Relaxed crystal structures

AgBr2 (P-3m1), relaxed in r2SCAN+rVV10:
{"group": "P-3m1", "cell": {"a": 3.949, "c": 5.746}, "sites": [["Ag", "1a", 0, 0, 0], ["Br", "2d", "1/3", "2/3", 0.2648]]}

AgI2 (P-3m1), relaxed in r2SCAN+rVV10:
{"group": "P-3m1", "cell": {"a": 4.25, "c": 6.022}, "sites": [["Ag", "1a", 0, 0, 0], ["I", "2d", "1/3", "2/3", 0.2695]]}

CuI2 (P-3m1), relaxed in r2SCAN+rVV10:
{"group": "P-3m1", "cell": {"a": 3.947, "c": 6.474}, "sites": [["Cu", "1a", 0, 0, 0], ["I", "2d", "1/3", "2/3", 0.2416]]}

La2C (P-3m1), relaxed in r2SCAN+rVV10:
{"group": "P-3m1", "cell": {"a": 3.715, "c": 6.841}, "sites": [["C", "1a", 0, 0, 0], ["La", "2d", "1/3", "2/3", 0.212]]}
